Relaxed structures from a DFT study of an O vacancy in a stack of amorphous HfO2 between Pt(111) electrodes

They can include metastable forms and reference structures, such as a clean host or a free molecule. Learned potentials proposed many of the starting structures, and made any amorphous part.

A periodic cell (Hf46O91Pt75), relaxed in HSE06:
212
Lattice="10.0476 0 0 0.3865 10.0402 0 -0.5314 -0.224 28.2501" pbc="T T T"
Pt 7.112 9.218 0.009
Pt 6.346 6.275 0.117
Pt 9.1 7.211 0.062
Pt 9.851 9.818 0.096
Pt 4.618 1.08 0.158
Pt 5.456 3.668 0.191
Pt 3.657 5.713 0.2
Pt 9.75 4.106 2.102
Pt 8.961 1.45 2.199
Pt 5.904 8.089 2.244
Pt 6.297 0.779 2.262
Pt 1.514 1.994 2.271
Pt 7.027 3.429 2.331
Pt 2.371 4.703 2.302
Pt 7.813 6.045 2.312
Pt 8.571 8.752 2.301
Pt 3.501 0.007 2.396
Pt 4.18 2.697 2.388
Pt 0.499 6.708 2.392
Pt 3.193 7.431 2.396
Pt 1.223 9.345 2.434
Pt 5.093 5.399 2.466
Pt 7.789 0.32 4.518
Pt 5.781 2.273 4.53
Pt 8.569 3.001 4.489
Pt 1.189 3.769 4.491
Pt 5.458 9.647 4.507
Pt 0.376 1.039 4.57
Pt 3.032 1.669 4.587
Pt 3.87 4.392 4.622
Pt 6.655 4.966 4.587
Pt 9.341 5.635 4.617
Pt 4.713 7.056 4.629
Pt 7.431 7.647 4.563
Pt 1.96 6.402 4.721
Pt 10.045 8.321 4.704
Pt 2.635 9.013 4.74
Pt 4.68 1.202 6.711
Pt 7.41 1.939 6.747
Pt 0.016 2.712 6.798
Pt 2.726 3.368 6.79
Pt 5.493 3.904 6.751
Pt 6.233 6.594 6.832
Pt 7.046 9.282 6.774
Pt 9.32 0.006 6.897
Pt 1.929 0.641 6.889
Pt 8.181 4.677 6.859
Pt 3.51 6.006 6.942
Pt 8.951 7.354 6.934
Pt 4.273 8.615 6.855
Pt 0.797 5.331 7.046
Pt 1.509 7.994 7.169
Pt 4.324 2.802 8.935
Pt 1.621 2.349 9.047
Pt 3.649 0.269 9.072
Pt 6.277 0.876 9.064
Pt 7.074 3.496 9.063
Pt 5.211 5.47 9.062
Pt 5.896 8.282 9.111
Pt 8.924 1.595 9.196
Pt 2.302 5.018 9.23
Pt 7.803 6.372 9.181
Pt 9.657 4.326 9.316
Pt 3.176 7.707 9.27
Pt 1.256 9.802 9.345
Pt 8.543 9.005 9.377
Pt 0.408 7.095 9.454
O 5.288 4.778 11.043
O 2.808 5.073 11.212
O 9.281 4.314 11.341
O 3.245 7.874 11.311
O 0.918 0.193 11.381
Hf 3.844 3.195 11.477
O 9.973 6.861 11.515
Hf 4.879 6.759 11.581
Hf 8.961 0.878 11.819
Hf 7.187 4.149 11.794
O 3.726 1.072 11.954
Hf 1.37 8.248 12.021
Hf 7.936 8.024 12.089
O 5.856 8.428 12.103
O 7.153 0.045 12.218
Hf 0.983 4.969 12.204
O 6.996 6.153 12.314
O 7.956 2.448 12.566
O 2.156 3.178 12.623
O 5.43 3.017 12.723
O 9.636 9.039 12.958
Hf 5.261 0.247 13.096
Hf 2.073 1.216 13.337
O 0.096 1.705 13.294
O 1.812 6.582 13.29
O 4.652 6.462 13.572
O 2.207 9.132 13.673
O 7.239 4.287 14.032
O 0.087 4.517 14.002
O 7.778 7.752 14.146
O 3.96 1.593 14.366
Hf 8.83 2.855 14.415
O 4.648 9.145 14.501
Hf 6.52 6.154 14.588
Hf 3.229 7.553 14.565
O 6.383 0.962 14.738
Hf 5.554 2.917 14.817
Hf 9.347 8.882 15.117
O 8.893 0.985 15.405
O 1.823 1.269 15.385
O 0.282 7.214 15.545
O 5.029 4.63 15.616
Hf 0.762 5.377 15.757
O 2.68 5.848 15.811
Hf 3.673 0.294 16.113
O 5.392 7.055 16.122
O 7.308 2.947 16.153
O 9.798 3.442 16.21
O 7.713 6.029 16.316
O 3.089 8.414 16.427
O 7.959 8.949 16.554
O 4.893 1.952 16.663
Hf 7.007 0.896 16.802
O 0.478 9.415 16.78
Hf 0.415 1.436 16.879
Hf 4.198 5.705 17.194
Hf 8.226 4.438 17.415
O 5.704 9.596 17.406
Hf 6.719 7.704 17.592
O 2.105 0.494 17.739
O 0.236 5.28 17.77
Hf 1.735 8.431 17.934
O 8.721 1.329 17.969
O 6.055 4.456 18.116
O 3.252 4.086 18.163
Hf 4.831 2.836 18.482
O 0.987 2.714 18.623
O 2.507 6.513 18.589
O 5.063 6.901 18.711
O 6.537 1.655 18.863
O 7.751 6.281 18.933
O 4.074 1.176 19.333
O 8.369 3.837 19.305
Hf 1.48 4.624 19.325
O 7.335 8.7 19.414
O 0.263 8.04 19.525
O 2.73 8.926 19.649
Hf 2.113 1.291 19.66
Hf 8.564 1.902 19.926
Hf 5.709 0.151 20.103
O 0.212 0.633 20.091
Hf 6.56 4.83 20.13
Hf 3.738 7.155 20.276
O 4.898 3.66 20.357
Hf 8.61 7.457 20.395
O 2.214 2.953 20.915
O 2.725 5.447 20.974
O 7.396 0.792 21.132
O 0.262 5.221 21.057
O 5.043 8.642 21.222
Hf 1.211 9.019 21.173
O 5.178 5.993 21.295
O 7.248 3.322 21.364
O 2.347 0.443 21.628
O 7.712 5.907 21.551
O 4.978 1.173 21.737
O 9.687 2.64 21.707
O 2.586 7.739 22.032
Hf 3.759 3.873 22.066
O -0.047 7.676 22.089
O 7.715 8.417 22.173
Hf 8.807 4.311 22.335
Hf 6.186 7.226 22.512
Hf 1.365 6.179 22.601
O 0.1 0.038 22.748
Hf 1.148 1.758 22.689
Hf 6.602 1.863 22.793
Hf 3.886 -0.083 22.968
O 5.41 3.592 23.25
O 2.903 2.511 23.4
O 2.675 4.983 23.645
O 9.805 5.371 23.719
O 5.13 8.325 23.841
Hf 9.162 8.876 23.769
O 7.897 3.236 23.919
O 7.818 0.657 23.96
O 6.188 6.04 24.116
O 5.179 0.939 24.154
O 2.426 0.014 24.362
O 0.595 2.522 24.544
O 0.853 7.572 24.599
O 8.157 7.592 24.982
Hf 6.185 4.268 25.109
Hf 2.36 3.577 25.168
Hf 8.889 1.777 25.347
O -0.318 -0.074 25.395
Hf 5.718 7.572 25.648
O 4.348 3.212 25.676
Hf 9.484 6.151 25.653
Hf 1.893 8.949 25.703
O 8.022 4.784 25.985
O 1.095 4.947 26.042
Hf 5.179 1.265 26.102
O 6.909 2.24 26.087
O 3.766 8.081 26.166
O 6.337 9.399 26.273
O 5.451 5.721 26.413
Pt -0.305 2.171 27.931
Pt 2.282 2.775 28.052
Pt 8.061 4.394 28.055
Pt 0.643 4.853 28.068
Pt 1.503 0.177 28.183
Pt 7.122 1.794 28.214
Pt 1.119 7.578 28.213
Pt 3.805 8.175 28.244

A periodic cell (Hf46O91Pt75), relaxed in HSE06:
212
Lattice="10.0476 0 0 0.3865 10.0402 0 -0.5314 -0.224 28.2501" pbc="T T T"
Pt 9.079 7.234 0.026
Pt 9.792 9.846 0.038
Pt 4.56 1.135 0.123
Pt 6.305 6.316 0.097
Pt 5.398 3.719 0.21
Pt 3.612 5.777 0.216
Pt 9.737 4.135 2.13
Pt 6.231 0.806 2.242
Pt 8.905 1.465 2.198
Pt 5.849 8.125 2.212
Pt 1.471 2.037 2.283
Pt 7.007 3.463 2.332
Pt 7.79 6.085 2.299
Pt 8.515 8.786 2.266
Pt 3.445 0.052 2.364
Pt 4.156 2.726 2.397
Pt 2.365 4.751 2.35
Pt 0.462 6.748 2.394
Pt 3.148 7.481 2.395
Pt 1.163 9.391 2.415
Pt 5.074 5.436 2.467
Pt 7.748 0.346 4.499
Pt 5.768 2.297 4.522
Pt 8.553 3.04 4.5
Pt 1.174 3.814 4.523
Pt 7.382 7.674 4.544
Pt 5.409 9.677 4.479
Pt 0.341 1.083 4.551
Pt 3.008 1.706 4.581
Pt 3.871 4.42 4.64
Pt 6.642 4.991 4.587
Pt 9.311 5.676 4.627
Pt 4.677 7.082 4.614
Pt 1.93 6.444 4.733
Pt 10.001 8.363 4.682
Pt 2.6 9.054 4.727
Pt 4.668 1.226 6.697
Pt 7.401 1.967 6.74
Pt 7.027 9.312 6.744
Pt 0.001 2.741 6.808
Pt 2.72 3.391 6.799
Pt 5.485 3.918 6.757
Pt 6.215 6.612 6.822
Pt 4.256 8.638 6.832
Pt 9.304 0.04 6.875
Pt 1.913 0.669 6.872
Pt 8.169 4.71 6.872
Pt 3.496 6.03 6.943
Pt 8.926 7.392 6.925
Pt 0.78 5.361 7.053
Pt 1.488 8.026 7.159
Pt 4.318 2.812 8.943
Pt 1.611 2.353 9.035
Pt 3.651 0.274 9.053
Pt 6.279 0.893 9.05
Pt 7.071 3.51 9.061
Pt 5.212 5.485 9.067
Pt 5.901 8.304 9.086
Pt 8.923 1.602 9.192
Pt 2.307 5.02 9.227
Pt 7.801 6.398 9.183
Pt 9.654 4.342 9.319
Pt 3.189 7.704 9.251
Pt 1.262 9.797 9.328
Pt 0.411 7.099 9.448
Pt 8.547 9.021 9.364
O 5.306 4.783 11.057
O 2.815 5.056 11.199
O 9.301 4.323 11.341
O 3.274 7.87 11.287
O 0.935 0.186 11.355
Hf 3.872 3.192 11.494
O 9.994 6.869 11.508
Hf 4.914 6.769 11.594
Hf 8.995 0.875 11.827
Hf 7.211 4.146 11.812
O 3.751 1.075 11.979
Hf 1.401 8.248 12.014
Hf 7.967 8.024 12.103
O 5.884 8.438 12.11
O 7.185 0.045 12.221
Hf 1.006 4.971 12.213
O 7.023 6.156 12.315
O 8.002 2.447 12.565
O 2.19 3.183 12.644
O 5.468 3.003 12.73
O 9.671 9.038 12.957
Hf 5.294 0.256 13.115
O 0.138 1.693 13.302
O 1.848 6.587 13.273
Hf 2.115 1.22 13.365
O 4.683 6.481 13.578
O 2.24 9.135 13.658
O 7.275 4.28 14.028
O 0.116 4.514 14.007
O 7.817 7.745 14.146
O 3.988 1.621 14.396
Hf 8.865 2.842 14.43
O 4.667 9.174 14.528
Hf 6.56 6.147 14.604
Hf 3.256 7.566 14.569
O 6.418 0.961 14.74
Hf 5.595 2.915 14.836
Hf 9.38 8.877 15.125
O 8.931 0.969 15.409
O 1.864 1.236 15.414
O 0.325 7.208 15.525
O 5.091 4.647 15.608
Hf 0.799 5.371 15.765
O 2.722 5.856 15.797
Hf 3.678 0.318 16.15
O 7.351 2.94 16.148
O 5.456 7.074 16.117
O 9.846 3.413 16.207
O 7.764 5.999 16.325
O 3.132 8.417 16.437
O 7.972 8.941 16.539
O 4.952 1.932 16.694
Hf 7.033 0.892 16.821
O 0.499 9.391 16.803
Hf 0.436 1.412 16.916
Hf 4.247 5.717 17.18
Hf 8.277 4.404 17.439
Hf 6.792 7.666 17.611
O 5.784 9.582 17.557
O 2.136 0.484 17.767
O 0.274 5.254 17.756
Hf 1.785 8.436 17.948
O 8.721 1.322 17.965
O 3.308 4.093 18.092
O 6.105 4.415 18.153
Hf 4.83 2.823 18.539
O 0.981 2.688 18.614
O 2.572 6.502 18.571
O 5.107 6.923 18.676
O 6.567 1.651 18.883
O 7.807 6.196 18.945
O 4.07 1.137 19.314
O 8.447 3.757 19.325
Hf 1.574 4.581 19.303
O 7.426 8.622 19.432
O 0.322 7.92 19.516
Hf 2.107 1.314 19.727
O 2.789 8.904 19.67
O 0.215 0.516 19.931
Hf 5.738 0.085 19.988
Hf 8.624 1.813 19.962
Hf 6.688 4.713 20.171
Hf 3.809 7.144 20.245
O 5.029 3.581 20.423
Hf 8.67 7.35 20.409
O 2.471 3.081 20.603
O 2.784 5.486 20.989
O 7.396 0.709 21.119
O 0.35 5.099 21.058
Hf 1.215 8.974 21.116
O 5.268 5.955 21.221
O 5.1 8.58 21.183
O 7.411 3.196 21.407
O 7.812 5.79 21.593
O 2.229 0.502 21.7
O 4.979 1.054 21.686
O -0.131 2.46 21.888
Hf 3.745 3.849 22.042
O 0.01 7.571 22.071
O 2.64 7.778 22.058
O 7.768 8.33 22.185
Hf 8.985 4.138 22.379
O -0.133 -0.078 22.542
Hf 1.422 6.153 22.525
Hf 6.244 7.124 22.495
Hf 6.572 1.774 22.772
Hf 4.26 9.816 22.822
O 5.399 3.489 23.23
Hf 1.045 1.362 23.297
O 2.674 2.632 23.345
O 2.783 5.103 23.661
O -0.155 5.355 23.732
O 5.149 8.247 23.787
Hf 9.103 8.859 23.759
O 7.888 3.187 23.948
O 7.723 0.614 24.053
O 5.034 0.874 24.095
O 6.177 5.957 24.091
O 2.387 -0.01 24.283
O 0.672 7.692 24.741
O 0.518 2.725 24.759
O 8.026 7.577 24.985
O -0.092 0.239 25.059
Hf 2.319 3.76 25.13
Hf 6.132 4.226 25.104
Hf 8.769 1.896 25.42
O 4.25 3.223 25.642
Hf 9.423 6.142 25.645
Hf 5.753 7.56 25.6
Hf 1.881 8.963 25.769
Hf 5.05 1.244 26.026
O 8.001 4.705 25.994
O 6.757 2.251 26.077
O 1.097 5.1 26.113
O 3.742 8.127 26.113
O 6.276 9.416 26.247
O 5.435 5.727 26.392
Pt -0.39 2.208 27.974
Pt 2.204 2.842 28.147
Pt 7.996 4.4 28.084
Pt 0.575 4.941 28.127
Pt 1.44 0.241 28.153
Pt 7.028 1.788 28.22
Pt 1.103 7.657 28.233
Pt 3.799 8.226 28.201
Pt 6.541 9.016 28.225
